Relaxed structures from a DFT study of a free-standing (111) film of 4 cation layers cut from polar orthorhombic (Pca21) Hf0.5Zr0.5O2; polar axis c, Hf and Zr in alternate planes, with 1 × (F⁻ added on the positive face and O replaced by F on the negative face) per 45 Å² cell

They can include metastable forms, forms that only their symmetry keeps from distorting, and reference structures, such as a clean host or a free molecule. Many lattices were held, and may come from another functional. Learned potentials proposed many of the starting structures, and made any amorphous part.

A film (2 F, 8 Hf, 31 O and 8 Zr atoms), relaxed in r2SCAN+rVV10:
49
Lattice="7.1419 0 0 3.5415 6.3552 0 0 0 25.5" pbc="T T F"
F 6.027 4.59 6.995
O 0.839 0.239 7.539
O 8.759 5.734 7.576
O 3.686 2.545 7.726
Zr 3.551 4.906 8.227
Zr 1.858 1.682 8.447
O 6.921 2.54 8.441
Hf 5.249 1.305 8.484
Hf 7.21 4.629 8.573
O 3.398 0.285 9.119
O 9.081 3.725 9.247
O 5.104 4.625 9.486
O 6.393 0.021 9.726
O 4.665 2.046 10.381
O 1.608 1.414 10.484
O 7.262 4.612 10.782
Zr 3.504 0.436 11.258
Zr 5.365 3.705 11.34
Hf 8.837 3.35 11.397
Hf 7.191 0.226 11.549
O 3.356 4.487 11.627
O 6.983 2.284 12.043
O 5.463 5.772 12.231
O 5.193 0.19 12.343
O 2.894 2.032 12.581
O 8.226 4.035 13.346
O 5.193 3.447 13.467
O 7.262 0.281 13.779
Zr 7.049 2.462 14.169
Zr 8.938 5.679 14.291
Hf 5.231 5.375 14.416
O 3.383 0.147 14.496
Hf 3.606 2.268 14.46
O 3.391 4.284 15.021
O 5.445 1.441 15.143
O 1.63 2.137 15.257
O 6.498 4.054 15.553
O 4.601 6.076 16.338
O 8.743 5.501 16.367
O 3.69 2.329 16.727
Hf 5.187 0.979 17.205
Zr 1.776 1.453 17.202
Zr 3.47 4.439 17.224
Hf 7.028 4.329 17.45
O 6.895 2.065 17.484
O 3.37 0.098 17.938
O 8.881 3.488 18.002
O 5.173 4.132 18.187
F 9.899 6.062 18.505

A film (2 F, 8 Hf, 31 O and 8 Zr atoms), relaxed in r2SCAN+rVV10:
49
Lattice="7.1419 0 0 3.5415 6.3552 0 0 0 25.5" pbc="T T F"
F 8.367 3.378 7.001
O 0.983 0.124 7.485
O 8.746 5.843 7.597
O 3.685 2.598 7.769
Zr 1.779 1.754 8.327
Zr 3.461 4.939 8.269
Hf 5.145 1.357 8.542
O 6.801 2.547 8.602
Hf 7.331 4.58 8.631
O 3.37 0.261 9.111
O 5.168 4.552 9.335
O 9.094 3.783 9.37
O 6.417 0.031 9.717
O 1.584 1.445 10.445
O 4.585 2.061 10.436
O 7.258 4.635 10.776
Zr 3.456 0.45 11.239
Zr 5.356 3.734 11.299
Hf 8.838 3.344 11.431
Hf 7.174 0.262 11.548
O 3.369 4.503 11.605
O 6.953 2.311 12.036
O 5.436 5.782 12.207
O 5.17 0.194 12.327
O 2.838 2.03 12.602
O 5.167 3.459 13.448
O 8.2 4.054 13.353
O 7.245 0.304 13.772
Zr 7.02 2.483 14.166
Zr 8.913 5.706 14.28
Hf 5.204 5.385 14.407
O 3.356 0.159 14.491
Hf 3.582 2.285 14.463
O 3.366 4.302 15.012
O 5.42 1.455 15.139
O 1.601 2.159 15.26
O 6.46 4.065 15.55
O 4.574 6.091 16.33
O 8.715 5.514 16.36
O 3.665 2.344 16.722
Hf 5.16 0.99 17.202
Zr 1.747 1.469 17.198
Zr 3.444 4.455 17.217
Hf 7 4.344 17.445
O 6.865 2.079 17.484
O 3.344 0.112 17.934
O 8.854 3.504 17.997
O 5.145 4.151 18.182
F 9.873 6.075 18.499

A film (2 F, 8 Hf, 31 O and 8 Zr atoms), relaxed in r2SCAN+rVV10:
49
Lattice="7.1419 0 0 3.5415 6.3552 0 0 0 26.2" pbc="T T F"
F 6.155 4.607 7.002
O 0.855 0.211 7.64
O 8.756 5.776 7.678
O 3.657 2.56 7.834
Zr 3.501 4.925 8.344
Zr 1.83 1.681 8.546
O 6.902 2.536 8.524
Hf 5.218 1.332 8.586
Hf 7.189 4.642 8.654
O 3.382 0.294 9.224
O 9.04 3.741 9.332
O 5.118 4.6 9.535
O 6.38 0.041 9.836
O 4.649 2.053 10.494
O 1.586 1.424 10.584
O 7.24 4.634 10.9
Zr 3.487 0.452 11.363
Zr 5.344 3.731 11.422
Hf 8.825 3.363 11.484
Hf 7.143 0.236 11.673
O 3.356 4.496 11.663
O 6.954 2.304 12.13
O 5.428 5.808 12.343
O 5.163 0.195 12.483
O 2.877 2.047 12.674
O 8.298 4.028 13.425
O 5.157 3.497 13.569
O 7.192 0.273 13.933
Zr 7.028 2.493 14.228
Hf 5.203 5.385 14.502
Zr 8.854 5.7 14.473
O 3.373 0.204 14.615
Hf 3.516 2.326 14.573
O 3.324 4.348 15.105
O 5.401 1.628 15.328
O 1.51 1.978 15.346
O 6.757 4.155 15.504
O 8.884 5.736 16.637
O 4.948 5.767 16.579
O 3.465 2.44 16.779
Zr 1.675 1.399 17.344
Hf 5.13 1.358 17.392
Zr 3.367 4.429 17.36
Hf 6.939 4.667 17.419
O 5.406 3.471 17.922
O 8.529 3.486 17.857
O 6.985 1.188 18.011
O 3.405 0.298 18.142
F 3.365 4.992 19.198
